Relaxed structures from a DFT study of an adlayer of atomic I on Si-terminated hexagonal MoSi2(10-11)

They can include metastable forms and reference structures, such as a clean host or a free molecule. Learned potentials proposed many of the starting structures, and made any amorphous part.

A slab (I5Mo18Si42), relaxed in rev-vdW-DF2 with the first 27 atoms held:
65
Lattice="10.3614 0 0 -1.1248 10.3002 0 0 0 22.5" pbc="T T F"
Si 4.466 0.665 6
Si 9.451 2.389 6.018
Si 7.545 4.098 6
Si 2.169 5.822 6.018
Si 0.262 7.532 6
Si 5.248 9.255 6.018
Si 1.502 1.751 6.596
Si 4.58 5.184 6.596
Si 7.659 8.617 6.596
Si 7.383 1.099 7.139
Mo 5.476 2.832 7.148
Si 0.1 4.532 7.139
Mo 8.555 6.265 7.148
Si 3.179 7.965 7.139
Mo 1.273 9.699 7.148
Mo 9.818 0.487 7.717
Mo 2.536 3.92 7.717
Mo 5.614 7.354 7.717
Si 3.408 1.566 8.296
Mo 8.417 3.292 8.287
Si 6.487 4.999 8.296
Mo 1.134 6.726 8.287
Si -0.796 8.433 8.296
Mo 4.213 10.159 8.287
Si 0.491 2.657 8.839
Si 3.57 6.09 8.839
Si 6.649 9.524 8.839
Si 1.396 0.373 9.378
Si 6.383 2.107 9.414
Si 4.484 3.785 9.369
Si 9.444 5.549 9.411
Si 7.547 7.225 9.372
Si 2.162 8.978 9.415
Si 8.776 1.447 10.032
Si 1.466 4.884 10.037
Si 4.561 8.34 10.043
Mo 2.389 2.552 10.518
Mo 5.454 5.976 10.509
Mo 8.556 9.376 10.467
Si 4.278 0.839 10.597
Si 7.361 4.278 10.597
Si 0.075 7.701 10.599
Mo 6.722 0.177 11.143
Mo 9.795 3.608 11.142
Mo 2.513 7.019 11.121
Mo 8.377 6.494 11.642
Mo 1.086 9.919 11.628
Mo 5.311 3.042 11.651
Si 3.375 4.702 11.653
Si 6.366 8.119 11.814
Si 0.089 1.135 11.864
Si 7.705 2.419 12.18
Si 0.414 5.849 12.183
Si 3.503 9.3 12.198
Si 4.446 6.984 12.87
Si 8.685 8.548 12.923
Si 2.498 1.641 12.952
Si 5.679 5.037 12.963
Si 8.499 0.167 13.075
Si 0.895 3.283 13.092
I 4.565 2.104 14.382
I 7.753 5.558 14.38
I 0.42 9.017 14.365
I 1.303 4.927 15.073
I 8.239 1.297 15.415

A slab (I5Mo18Si42), relaxed in rev-vdW-DF2 with the first 27 atoms held:
65
Lattice="10.3614 0 0 -1.1248 10.3002 0 0 0 22.5" pbc="T T F"
Si 4.466 0.665 6
Si 9.451 2.389 6.018
Si 7.545 4.098 6
Si 2.169 5.822 6.018
Si 0.262 7.532 6
Si 5.248 9.255 6.018
Si 1.502 1.751 6.596
Si 4.58 5.184 6.596
Si 7.659 8.617 6.596
Si 7.383 1.099 7.139
Mo 5.476 2.832 7.148
Si 0.1 4.532 7.139
Mo 8.555 6.265 7.148
Si 3.179 7.965 7.139
Mo 1.273 9.699 7.148
Mo 9.818 0.487 7.717
Mo 2.536 3.92 7.717
Mo 5.614 7.354 7.717
Si 3.408 1.566 8.296
Mo 8.417 3.292 8.287
Si 6.487 4.999 8.296
Mo 1.134 6.726 8.287
Si -0.796 8.433 8.296
Mo 4.213 10.159 8.287
Si 0.491 2.657 8.839
Si 3.57 6.09 8.839
Si 6.649 9.524 8.839
Si 1.382 0.367 9.373
Si 6.359 2.095 9.426
Si 4.466 3.796 9.387
Si 9.467 5.545 9.408
Si 7.548 7.228 9.354
Si 2.15 8.984 9.409
Si 8.762 1.457 10.04
Si 1.491 4.887 10.05
Si 4.533 8.346 10.036
Mo 2.383 2.529 10.479
Si 7.372 4.211 10.512
Mo 5.419 5.973 10.547
Mo 8.525 9.392 10.521
Si 4.274 0.85 10.603
Si 0.052 7.69 10.636
Mo 9.81 3.621 11.107
Mo 2.48 7.065 11.119
Mo 6.711 0.201 11.152
Mo 5.321 3.09 11.636
Mo 8.307 6.445 11.583
Mo 1.081 9.927 11.624
Si 0.185 1.248 11.826
Si 3.301 4.669 11.811
Si 6.391 8.136 11.751
Si 3.476 9.293 12.219
Si 0.327 5.833 12.329
Si 7.73 2.468 12.381
Si 6.544 5.026 12.744
Si 4.413 7.043 12.699
Si 8.656 0.072 12.829
Si 1.307 3.518 12.833
Si 2.586 1.631 12.922
Si 8.597 8.342 13.048
I 4.627 2.191 14.327
I 0.354 9.138 14.357
I 8.14 2.802 14.963
I 0.814 5.509 14.975
I 5.064 6.142 15.013

A slab (I6Mo18Si42), relaxed in rev-vdW-DF2 with the first 27 atoms held:
66
Lattice="10.3614 0 0 -1.1248 10.3002 0 0 0 22.5" pbc="T T F"
Si 4.466 0.665 6
Si 9.451 2.389 6.018
Si 7.545 4.098 6
Si 2.169 5.822 6.018
Si 0.262 7.532 6
Si 5.248 9.255 6.018
Si 1.502 1.751 6.596
Si 4.58 5.184 6.596
Si 7.659 8.617 6.596
Si 7.383 1.099 7.139
Mo 5.476 2.832 7.148
Si 0.1 4.532 7.139
Mo 8.555 6.265 7.148
Si 3.179 7.965 7.139
Mo 1.273 9.699 7.148
Mo 9.818 0.487 7.717
Mo 2.536 3.92 7.717
Mo 5.614 7.354 7.717
Si 3.408 1.566 8.296
Mo 8.417 3.292 8.287
Si 6.487 4.999 8.296
Mo 1.134 6.726 8.287
Si -0.796 8.433 8.296
Mo 4.213 10.159 8.287
Si 0.491 2.657 8.839
Si 3.57 6.09 8.839
Si 6.649 9.524 8.839
Si 1.379 0.363 9.37
Si 6.369 2.102 9.42
Si 4.458 3.797 9.37
Si 9.448 5.535 9.42
Si 7.536 7.23 9.37
Si 2.166 8.968 9.42
Si 8.768 1.471 10.072
Si 1.485 4.905 10.072
Si 4.564 8.338 10.072
Si 4.29 0.789 10.523
Mo 2.335 2.525 10.524
Si 7.369 4.222 10.523
Mo 5.414 5.959 10.524
Si 0.086 7.656 10.523
Mo 8.492 9.392 10.524
Mo 6.704 0.202 11.139
Mo 9.783 3.635 11.139
Mo 2.501 7.069 11.139
Mo 5.266 3.045 11.577
Mo 8.345 6.478 11.577
Mo 1.062 9.912 11.577
Si 0.311 1.254 11.834
Si 3.39 4.688 11.834
Si 6.469 8.121 11.834
Si 7.637 2.484 12.445
Si 0.355 5.917 12.445
Si 3.433 9.35 12.445
Si 8.677 0.167 12.683
Si 1.395 3.6 12.683
Si 4.474 7.033 12.683
Si 3.433 1.594 12.752
Si 6.512 5.027 12.752
Si -0.771 8.461 12.752
I 1.925 2.47 14.963
I 7.991 2.885 14.979
I 5.004 5.903 14.963
I 0.709 6.319 14.979
I 8.083 9.336 14.963
I 3.787 9.752 14.979

A slab (I6Mo18Si42), relaxed in rev-vdW-DF2 with the first 27 atoms held:
66
Lattice="10.3614 0 0 -1.1248 10.3002 0 0 0 22.5" pbc="T T F"
Si 4.466 0.665 6
Si 9.451 2.389 6.018
Si 7.545 4.098 6
Si 2.169 5.822 6.018
Si 0.262 7.532 6
Si 5.248 9.255 6.018
Si 1.502 1.751 6.596
Si 4.58 5.184 6.596
Si 7.659 8.617 6.596
Si 7.383 1.099 7.139
Mo 5.476 2.832 7.148
Si 0.1 4.532 7.139
Mo 8.555 6.265 7.148
Si 3.179 7.965 7.139
Mo 1.273 9.699 7.148
Mo 9.818 0.487 7.717
Mo 2.536 3.92 7.717
Mo 5.614 7.354 7.717
Si 3.408 1.566 8.296
Mo 8.417 3.292 8.287
Si 6.487 4.999 8.296
Mo 1.134 6.726 8.287
Si -0.796 8.433 8.296
Mo 4.213 10.159 8.287
Si 0.491 2.657 8.839
Si 3.57 6.09 8.839
Si 6.649 9.524 8.839
Si 1.415 0.351 9.357
Si 6.37 2.117 9.412
Si 4.482 3.781 9.357
Si 9.443 5.551 9.413
Si 7.552 7.235 9.379
Si 2.178 8.973 9.418
Si 8.737 1.451 10.034
Si 1.463 4.89 10.043
Si 4.569 8.314 10.028
Mo 2.386 2.546 10.51
Mo 5.476 5.936 10.465
Mo 8.546 9.418 10.514
Si 4.29 0.842 10.599
Si 7.372 4.268 10.605
Si 0.081 7.714 10.615
Mo 6.713 0.169 11.146
Mo 9.803 3.578 11.159
Mo 2.525 7.008 11.155
Si 0.293 1.22 11.585
Si 3.384 4.703 11.634
Mo 8.381 6.489 11.642
Mo 1.123 9.919 11.65
Mo 5.313 3.06 11.657
Si 6.264 7.997 11.838
Si 7.681 2.42 12.201
Si 0.416 5.86 12.206
Si 3.498 9.293 12.209
Si 5.655 5.115 12.929
Si 2.579 1.657 12.959
Si 4.342 7.022 13.042
Si 8.653 8.53 12.953
Si 0.915 3.239 13.112
Si 6.989 10.123 13.133
I 4.604 2.189 14.413
I 7.731 5.588 14.38
I 0.363 9.034 14.371
I 8.561 1.499 15.088
I 1.275 4.889 15.088
I 4.072 8.34 15.323

A slab (I6Mo18Si42), relaxed in rev-vdW-DF2 with the first 27 atoms held:
66
Lattice="10.3614 0 0 -1.1248 10.3002 0 0 0 22.5" pbc="T T F"
Si 4.466 0.665 6
Si 9.451 2.389 6.018
Si 7.545 4.098 6
Si 2.169 5.822 6.018
Si 0.262 7.532 6
Si 5.248 9.255 6.018
Si 1.502 1.751 6.596
Si 4.58 5.184 6.596
Si 7.659 8.617 6.596
Si 7.383 1.099 7.139
Mo 5.476 2.832 7.148
Si 0.1 4.532 7.139
Mo 8.555 6.265 7.148
Si 3.179 7.965 7.139
Mo 1.273 9.699 7.148
Mo 9.818 0.487 7.717
Mo 2.536 3.92 7.717
Mo 5.614 7.354 7.717
Si 3.408 1.566 8.296
Mo 8.417 3.292 8.287
Si 6.487 4.999 8.296
Mo 1.134 6.726 8.287
Si -0.796 8.433 8.296
Mo 4.213 10.159 8.287
Si 0.491 2.657 8.839
Si 3.57 6.09 8.839
Si 6.649 9.524 8.839
Si 1.382 0.364 9.359
Si 6.376 2.123 9.418
Si 4.46 3.8 9.376
Si 9.43 5.53 9.432
Si 7.539 7.235 9.378
Si 2.17 8.971 9.408
Si 1.467 4.907 10.047
Si 8.755 1.484 10.065
Si 4.561 8.328 10.056
Si 4.288 0.779 10.534
Mo 2.34 2.533 10.527
Mo 5.426 5.991 10.48
Si 0.091 7.669 10.517
Mo 8.491 9.405 10.526
Si 7.312 4.316 10.675
Mo 6.699 0.195 11.125
Mo 2.524 7.075 11.111
Mo 9.761 3.629 11.153
Mo 5.205 3.02 11.634
Mo 8.421 6.55 11.62
Mo 1.066 9.909 11.563
Si 0.316 1.247 11.79
Si 3.33 4.723 11.816
Si 6.384 8.084 11.797
Si 7.611 2.42 12.248
Si 0.447 5.947 12.408
Si 3.46 9.235 12.39
Si 8.651 0.19 12.687
Si 1.379 3.6 12.684
Si 3.381 1.535 12.757
Si 4.478 6.821 12.805
Si -0.716 8.526 12.752
Si 5.321 4.681 13.535
I 7.704 5.64 14.165
I 1.675 2.321 14.902
I 0.957 6.4 14.919
I 3.818 9.686 14.92
I 8.078 9.498 14.991
I 4.858 4.152 15.971

A slab (I6Mo18Si42), relaxed in rev-vdW-DF2 with the first 27 atoms held:
66
Lattice="10.3614 0 0 -1.1248 10.3002 0 0 0 22.5" pbc="T T F"
Si 4.466 0.665 6
Si 9.451 2.389 6.018
Si 7.545 4.098 6
Si 2.169 5.822 6.018
Si 0.262 7.532 6
Si 5.248 9.255 6.018
Si 1.502 1.751 6.596
Si 4.58 5.184 6.596
Si 7.659 8.617 6.596
Si 7.383 1.099 7.139
Mo 5.476 2.832 7.148
Si 0.1 4.532 7.139
Mo 8.555 6.265 7.148
Si 3.179 7.965 7.139
Mo 1.273 9.699 7.148
Mo 9.818 0.487 7.717
Mo 2.536 3.92 7.717
Mo 5.614 7.354 7.717
Si 3.408 1.566 8.296
Mo 8.417 3.292 8.287
Si 6.487 4.999 8.296
Mo 1.134 6.726 8.287
Si -0.796 8.433 8.296
Mo 4.213 10.159 8.287
Si 0.491 2.657 8.839
Si 3.57 6.09 8.839
Si 6.649 9.524 8.839
Si 1.416 0.351 9.357
Si 6.37 2.116 9.412
Si 4.482 3.781 9.357
Si 9.443 5.551 9.412
Si 7.552 7.235 9.379
Si 2.179 8.973 9.419
Si 8.737 1.451 10.033
Si 1.462 4.89 10.044
Si 4.569 8.314 10.027
Mo 2.386 2.546 10.51
Mo 5.476 5.936 10.465
Mo 8.547 9.419 10.513
Si 4.289 0.841 10.6
Si 7.372 4.268 10.604
Si 0.081 7.715 10.615
Mo 6.713 0.168 11.146
Mo 9.802 3.579 11.159
Mo 2.526 7.008 11.155
Si 0.293 1.221 11.585
Si 3.385 4.703 11.634
Mo 8.381 6.489 11.642
Mo 5.313 3.059 11.657
Mo 1.123 9.92 11.65
Si 6.264 7.997 11.838
Si 7.681 2.42 12.201
Si 0.417 5.861 12.207
Si 3.497 9.294 12.212
Si 5.657 5.112 12.928
Si 2.578 1.66 12.957
Si 4.346 7.019 13.036
Si 8.653 8.53 12.952
Si 0.91 3.239 13.115
Si 6.99 10.123 13.132
I 4.602 2.193 14.414
I 7.732 5.588 14.379
I 0.361 9.036 14.37
I 8.558 1.502 15.086
I 1.271 4.894 15.088
I 4.071 8.358 15.31

A slab (I7Mo18Si42), relaxed in rev-vdW-DF2 with the first 27 atoms held:
67
Lattice="10.3614 0 0 -1.1248 10.3002 0 0 0 22.5" pbc="T T F"
Si 4.466 0.665 6
Si 9.451 2.389 6.018
Si 7.545 4.098 6
Si 2.169 5.822 6.018
Si 0.262 7.532 6
Si 5.248 9.255 6.018
Si 1.502 1.751 6.596
Si 4.58 5.184 6.596
Si 7.659 8.617 6.596
Si 7.383 1.099 7.139
Mo 5.476 2.832 7.148
Si 0.1 4.532 7.139
Mo 8.555 6.265 7.148
Si 3.179 7.965 7.139
Mo 1.273 9.699 7.148
Mo 9.818 0.487 7.717
Mo 2.536 3.92 7.717
Mo 5.614 7.354 7.717
Si 3.408 1.566 8.296
Mo 8.417 3.292 8.287
Si 6.487 4.999 8.296
Mo 1.134 6.726 8.287
Si -0.796 8.433 8.296
Mo 4.213 10.159 8.287
Si 0.491 2.657 8.839
Si 3.57 6.09 8.839
Si 6.649 9.524 8.839
Si 1.383 0.367 9.377
Si 6.34 2.09 9.427
Si 4.457 3.799 9.367
Si 9.448 5.547 9.405
Si 7.536 7.233 9.36
Si 2.181 9.001 9.44
Si 8.736 1.473 10.046
Si 1.471 4.901 10.05
Si 4.554 8.347 10.074
Mo 2.348 2.559 10.477
Si 7.369 4.224 10.505
Mo 5.42 5.959 10.515
Si 0.096 7.659 10.533
Mo 8.495 9.4 10.531
Si 4.228 0.857 10.758
Mo 6.691 0.202 11.138
Mo 9.791 3.648 11.099
Mo 2.51 7.055 11.13
Mo 5.327 3.124 11.605
Mo 8.353 6.477 11.556
Mo 0.986 9.907 11.64
Si 0.226 1.294 11.804
Si 3.289 4.661 11.765
Si 6.465 8.115 11.808
Si 7.7 2.492 12.406
Si 0.382 5.829 12.402
Si 3.359 9.283 12.459
Si 8.639 0.15 12.688
Si 6.588 5.082 12.739
Si 4.472 6.998 12.667
Si 1.351 3.408 12.771
Si -0.823 8.403 12.762
Si 2.164 1.291 13.541
I 4.471 2.48 14.158
I 8.201 2.955 14.906
I 5.209 5.97 14.947
I 0.755 6.175 14.942
I 7.87 9.156 14.899
I 3.761 9.342 15.011
I 1.565 1.03 15.992

A slab (I7Mo18Si42), relaxed in rev-vdW-DF2 with the first 27 atoms held:
67
Lattice="10.3614 0 0 -1.1248 10.3002 0 0 0 22.5" pbc="T T F"
Si 4.466 0.665 6
Si 9.451 2.389 6.018
Si 7.545 4.098 6
Si 2.169 5.822 6.018
Si 0.262 7.532 6
Si 5.248 9.255 6.018
Si 1.502 1.751 6.596
Si 4.58 5.184 6.596
Si 7.659 8.617 6.596
Si 7.383 1.099 7.139
Mo 5.476 2.832 7.148
Si 0.1 4.532 7.139
Mo 8.555 6.265 7.148
Si 3.179 7.965 7.139
Mo 1.273 9.699 7.148
Mo 9.818 0.487 7.717
Mo 2.536 3.92 7.717
Mo 5.614 7.354 7.717
Si 3.408 1.566 8.296
Mo 8.417 3.292 8.287
Si 6.487 4.999 8.296
Mo 1.134 6.726 8.287
Si -0.796 8.433 8.296
Mo 4.213 10.159 8.287
Si 0.491 2.657 8.839
Si 3.57 6.09 8.839
Si 6.649 9.524 8.839
Si 1.379 0.364 9.361
Si 6.39 2.136 9.438
Si 4.466 3.808 9.38
Si 9.427 5.522 9.427
Si 7.548 7.227 9.364
Si 2.163 8.975 9.403
Si 1.453 4.895 10.039
Si 4.55 8.327 10.036
Si 8.761 1.476 10.075
Si 4.303 0.816 10.498
Mo 2.338 2.527 10.537
Mo 5.442 6.005 10.502
Si 0.11 7.651 10.505
Mo 8.505 9.388 10.508
Si 7.317 4.289 10.762
Mo 6.704 0.174 11.141
Mo 9.771 3.623 11.14
Mo 2.532 7.059 11.099
Mo 5.198 3.045 11.645
Mo 8.425 6.548 11.608
Mo 1.071 9.906 11.568
Si 6.413 8.105 11.695
Si 0.306 1.244 11.809
Si 3.276 4.684 11.805
Si 3.434 9.284 12.274
Si 0.446 5.939 12.422
Si 7.571 2.409 12.463
Si 8.672 0.109 12.666
Si 1.339 3.576 12.709
Si -0.695 8.505 12.728
Si 3.406 1.528 12.752
Si 4.288 6.783 12.863
Si 5.244 4.709 13.567
I 7.555 5.872 14.158
I 1.702 2.285 14.915
I 4.256 8.602 14.89
I 8.344 9.386 14.939
I 7.88 2.381 15.035
I 0.852 6.325 14.96
I 4.653 4.445 16.023

A slab (I7Mo18Si42), relaxed in rev-vdW-DF2 with the first 27 atoms held:
67
Lattice="10.3614 0 0 -1.1248 10.3002 0 0 0 22.5" pbc="T T F"
Si 4.466 0.665 6
Si 9.451 2.389 6.018
Si 7.545 4.098 6
Si 2.169 5.822 6.018
Si 0.262 7.532 6
Si 5.248 9.255 6.018
Si 1.502 1.751 6.596
Si 4.58 5.184 6.596
Si 7.659 8.617 6.596
Si 7.383 1.099 7.139
Mo 5.476 2.832 7.148
Si 0.1 4.532 7.139
Mo 8.555 6.265 7.148
Si 3.179 7.965 7.139
Mo 1.273 9.699 7.148
Mo 9.818 0.487 7.717
Mo 2.536 3.92 7.717
Mo 5.614 7.354 7.717
Si 3.408 1.566 8.296
Mo 8.417 3.292 8.287
Si 6.487 4.999 8.296
Mo 1.134 6.726 8.287
Si -0.796 8.433 8.296
Mo 4.213 10.159 8.287
Si 0.491 2.657 8.839
Si 3.57 6.09 8.839
Si 6.649 9.524 8.839
Si 7.566 7.221 9.348
Si 1.391 0.36 9.395
Si 6.372 2.117 9.418
Si 4.48 3.791 9.36
Si 9.446 5.543 9.409
Si 2.162 8.982 9.42
Si 8.771 1.44 10.025
Si 1.457 4.911 10.027
Si 4.533 8.316 10.065
Mo 5.472 5.986 10.472
Mo 8.55 9.37 10.46
Si 4.3 0.84 10.63
Mo 2.366 2.54 10.587
Si 7.35 4.288 10.602
Si 0.089 7.693 10.588
Mo 6.74 0.164 11.126
Mo 9.776 3.601 11.083
Mo 2.509 7.049 11.178
Mo 5.316 3.091 11.634
Mo 8.389 6.494 11.636
Si 6.452 8.135 11.616
Si 3.34 4.689 11.684
Mo 1.089 9.904 11.653
Si 0.103 1.155 11.856
Si 7.723 2.423 12.158
Si 0.38 5.876 12.228
Si 3.503 9.236 12.225
Si 1.321 3.702 12.741
Si 2.794 1.557 12.897
Si 5.446 5.318 12.919
Si 8.685 8.56 12.918
Si 8.483 0.149 13.076
Si 3.471 6.556 13.511
I 4.75 2.253 14.325
I 0.424 8.931 14.338
I 7.599 5.605 14.353
I 4.347 8.713 14.828
I 0.973 2.299 14.912
I 8.002 1.056 15.525
I 2.28 5.711 15.623

A slab (I7Mo18Si42), relaxed in rev-vdW-DF2 with the first 27 atoms held:
67
Lattice="10.3614 0 0 -1.1248 10.3002 0 0 0 22.5" pbc="T T F"
Si 4.466 0.665 6
Si 9.451 2.389 6.018
Si 7.545 4.098 6
Si 2.169 5.822 6.018
Si 0.262 7.532 6
Si 5.248 9.255 6.018
Si 1.502 1.751 6.596
Si 4.58 5.184 6.596
Si 7.659 8.617 6.596
Si 7.383 1.099 7.139
Mo 5.476 2.832 7.148
Si 0.1 4.532 7.139
Mo 8.555 6.265 7.148
Si 3.179 7.965 7.139
Mo 1.273 9.699 7.148
Mo 9.818 0.487 7.717
Mo 2.536 3.92 7.717
Mo 5.614 7.354 7.717
Si 3.408 1.566 8.296
Mo 8.417 3.292 8.287
Si 6.487 4.999 8.296
Mo 1.134 6.726 8.287
Si -0.796 8.433 8.296
Mo 4.213 10.159 8.287
Si 0.491 2.657 8.839
Si 3.57 6.09 8.839
Si 6.649 9.524 8.839
Si 4.479 3.801 9.329
Si 1.378 0.359 9.361
Si 6.377 2.091 9.415
Si 9.441 5.535 9.421
Si 7.556 7.238 9.366
Si 2.161 8.984 9.406
Si 1.452 4.876 10.038
Si 4.577 8.306 10.008
Si 8.774 1.491 10.075
Mo 2.364 2.521 10.507
Mo 5.441 5.977 10.508
Si 0.123 7.658 10.523
Mo 8.503 9.404 10.513
Si 4.253 0.839 10.642
Si 7.354 4.306 10.641
Mo 2.56 7.046 11.13
Mo 6.699 0.163 11.163
Mo 9.785 3.648 11.161
Mo 5.228 3.081 11.578
Mo 8.429 6.521 11.604
Mo 1.029 9.849 11.593
Si 3.317 4.738 11.67
Si 6.417 8.071 11.743
Si 0.348 1.296 11.812
Si 3.5 9.188 12.127
Si 7.609 2.443 12.242
Si 0.483 5.884 12.37
Si 8.716 0.222 12.673
Si -0.805 8.472 12.713
Si 3.301 2.503 13.031
Si 4.402 6.81 12.972
Si 1.166 3.456 13.095
Si 5.349 4.658 13.498
I 3.038 0.154 14.24
I 7.7 5.566 14.184
I 0.92 6.588 14.859
I 8.285 9.399 14.928
I 4.672 7.94 15.272
I 0.235 2.804 15.378
I 4.606 3.862 15.811

A slab (I8Mo18Si42), relaxed in rev-vdW-DF2 with the first 27 atoms held:
68
Lattice="10.3614 0 0 -1.1248 10.3002 0 0 0 22.5" pbc="T T F"
Si 4.466 0.665 6
Si 9.451 2.389 6.018
Si 7.545 4.098 6
Si 2.169 5.822 6.018
Si 0.262 7.532 6
Si 5.248 9.255 6.018
Si 1.502 1.751 6.596
Si 4.58 5.184 6.596
Si 7.659 8.617 6.596
Si 7.383 1.099 7.139
Mo 5.476 2.832 7.148
Si 0.1 4.532 7.139
Mo 8.555 6.265 7.148
Si 3.179 7.965 7.139
Mo 1.273 9.699 7.148
Mo 9.818 0.487 7.717
Mo 2.536 3.92 7.717
Mo 5.614 7.354 7.717
Si 3.408 1.566 8.296
Mo 8.417 3.292 8.287
Si 6.487 4.999 8.296
Mo 1.134 6.726 8.287
Si -0.796 8.433 8.296
Mo 4.213 10.159 8.287
Si 0.491 2.657 8.839
Si 3.57 6.09 8.839
Si 6.649 9.524 8.839
Si 4.484 3.805 9.332
Si 1.373 0.356 9.354
Si 6.38 2.099 9.444
Si 9.416 5.525 9.42
Si 7.553 7.229 9.37
Si 2.159 8.979 9.401
Si 1.448 4.878 10.011
Si 4.581 8.29 9.996
Si 8.757 1.524 10.089
Mo 2.372 2.523 10.512
Mo 5.453 5.963 10.513
Si 0.108 7.668 10.504
Mo 8.482 9.42 10.512
Si 4.235 0.83 10.604
Si 7.372 4.215 10.808
Mo 2.549 7.056 11.102
Mo 6.669 0.109 11.162
Mo 9.861 3.698 11.159
Mo 5.216 3.065 11.618
Mo 8.429 6.517 11.609
Mo 1.02 9.863 11.586
Si 3.281 4.722 11.706
Si 6.421 8.069 11.74
Si 0.363 1.345 11.775
Si 3.483 9.176 12.101
Si 0.506 5.966 12.382
Si 8.731 0.388 12.618
Si -0.805 8.479 12.703
Si 4.379 6.83 12.914
Si 3.324 2.388 13.024
Si 1.323 3.578 13.024
Si 6.663 1.721 13.062
Si 5.293 4.7 13.475
I 7.683 5.53 14.192
I 3.02 0.107 14.256
I 8.348 9.412 14.846
I 0.896 6.658 14.881
I 0.274 2.876 15.248
I 4.735 7.981 15.181
I 6.81 1.558 15.532
I 4.165 4.172 15.723

A slab (I8Mo18Si42), relaxed in rev-vdW-DF2 with the first 27 atoms held:
68
Lattice="10.3614 0 0 -1.1248 10.3002 0 0 0 22.5" pbc="T T F"
Si 4.466 0.665 6
Si 9.451 2.389 6.018
Si 7.545 4.098 6
Si 2.169 5.822 6.018
Si 0.262 7.532 6
Si 5.248 9.255 6.018
Si 1.502 1.751 6.596
Si 4.58 5.184 6.596
Si 7.659 8.617 6.596
Si 7.383 1.099 7.139
Mo 5.476 2.832 7.148
Si 0.1 4.532 7.139
Mo 8.555 6.265 7.148
Si 3.179 7.965 7.139
Mo 1.273 9.699 7.148
Mo 9.818 0.487 7.717
Mo 2.536 3.92 7.717
Mo 5.614 7.354 7.717
Si 3.408 1.566 8.296
Mo 8.417 3.292 8.287
Si 6.487 4.999 8.296
Mo 1.134 6.726 8.287
Si -0.796 8.433 8.296
Mo 4.213 10.159 8.287
Si 0.491 2.657 8.839
Si 3.57 6.09 8.839
Si 6.649 9.524 8.839
Si 7.555 7.242 9.323
Si 1.4 0.364 9.359
Si 6.367 2.123 9.405
Si 4.452 3.789 9.357
Si 9.461 5.536 9.424
Si 2.147 8.955 9.427
Si 8.78 1.437 10
Si 4.522 8.311 10.036
Si 1.489 4.921 10.077
Si 4.327 0.788 10.513
Mo 2.354 2.524 10.5
Mo 5.424 5.951 10.534
Mo 8.528 9.409 10.503
Si 7.332 4.285 10.641
Si 0.077 7.7 10.713
Mo 6.76 0.193 11.114
Mo 9.781 3.588 11.139
Mo 2.515 7.073 11.175
Mo 5.235 2.991 11.588
Mo 8.293 6.528 11.559
Mo 1.139 9.958 11.601
Si 0.261 1.214 11.728
Si 6.371 8.176 11.693
Si 3.406 4.723 11.819
Si 7.714 2.344 12.118
Si 3.566 9.332 12.373
Si 0.221 5.806 12.489
Si 1.423 3.592 12.635
Si 3.427 1.597 12.704
Si 7.472 10.285 12.933
Si 4.342 6.934 13.021
Si 6.472 5.919 13.084
Si 8.409 8.148 13.446
I 6.143 3.56 14.229
I 0.409 9.045 14.18
I 2.228 2.505 14.887
I 3.994 10.064 14.855
I -0.118 5.347 15.046
I 8.93 1.117 15.225
I 3.545 6.259 15.339
I 7.288 7.536 15.699

A slab (I9Mo18Si42), relaxed in rev-vdW-DF2 with the first 27 atoms held:
69
Lattice="10.3614 0 0 -1.1248 10.3002 0 0 0 22.5" pbc="T T F"
Si 4.466 0.665 6
Si 9.451 2.389 6.018
Si 7.545 4.098 6
Si 2.169 5.822 6.018
Si 0.262 7.532 6
Si 5.248 9.255 6.018
Si 1.502 1.751 6.596
Si 4.58 5.184 6.596
Si 7.659 8.617 6.596
Si 7.383 1.099 7.139
Mo 5.476 2.832 7.148
Si 0.1 4.532 7.139
Mo 8.555 6.265 7.148
Si 3.179 7.965 7.139
Mo 1.273 9.699 7.148
Mo 9.818 0.487 7.717
Mo 2.536 3.92 7.717
Mo 5.614 7.354 7.717
Si 3.408 1.566 8.296
Mo 8.417 3.292 8.287
Si 6.487 4.999 8.296
Mo 1.134 6.726 8.287
Si -0.796 8.433 8.296
Mo 4.213 10.159 8.287
Si 0.491 2.657 8.839
Si 3.57 6.09 8.839
Si 6.649 9.524 8.839
Si 1.392 0.369 9.357
Si 6.368 2.096 9.403
Si 4.48 3.788 9.355
Si 9.455 5.531 9.416
Si 7.558 7.214 9.37
Si 2.172 8.985 9.394
Si 8.78 1.438 10.005
Si 1.448 4.913 10.009
Si 4.57 8.297 10.061
Mo 5.47 5.96 10.532
Mo 8.532 9.394 10.481
Si 4.297 0.83 10.596
Mo 2.339 2.558 10.585
Si 7.311 4.264 10.571
Si 0.059 7.726 10.601
Mo 6.757 0.124 11.105
Mo 2.504 7.064 11.093
Mo 9.741 3.628 11.168
Mo 5.281 3.055 11.629
Mo 1.1 9.917 11.575
Si 3.354 4.713 11.664
Mo 8.441 6.473 11.681
Si 6.494 8.094 11.668
Si 0.133 1.157 11.815
Si 7.614 2.313 12.109
Si 0.51 6.003 12.247
Si 3.502 9.2 12.189
Si 1.348 3.751 12.715
Si 2.8 1.537 12.846
Si 8.563 0.013 12.977
Si 5.249 5.162 13.139
Si 3.295 6.541 13.427
Si 8.445 8.196 13.53
I 8.64 4.49 13.704
I 0.47 9.073 14.132
I 4.825 1.912 14.225
I 4.354 8.605 14.74
I 1.173 2.329 14.905
I 8.079 1.059 15.391
I 1.853 5.923 15.507
I 5.73 5.036 15.666
I 8.186 7.728 16.044
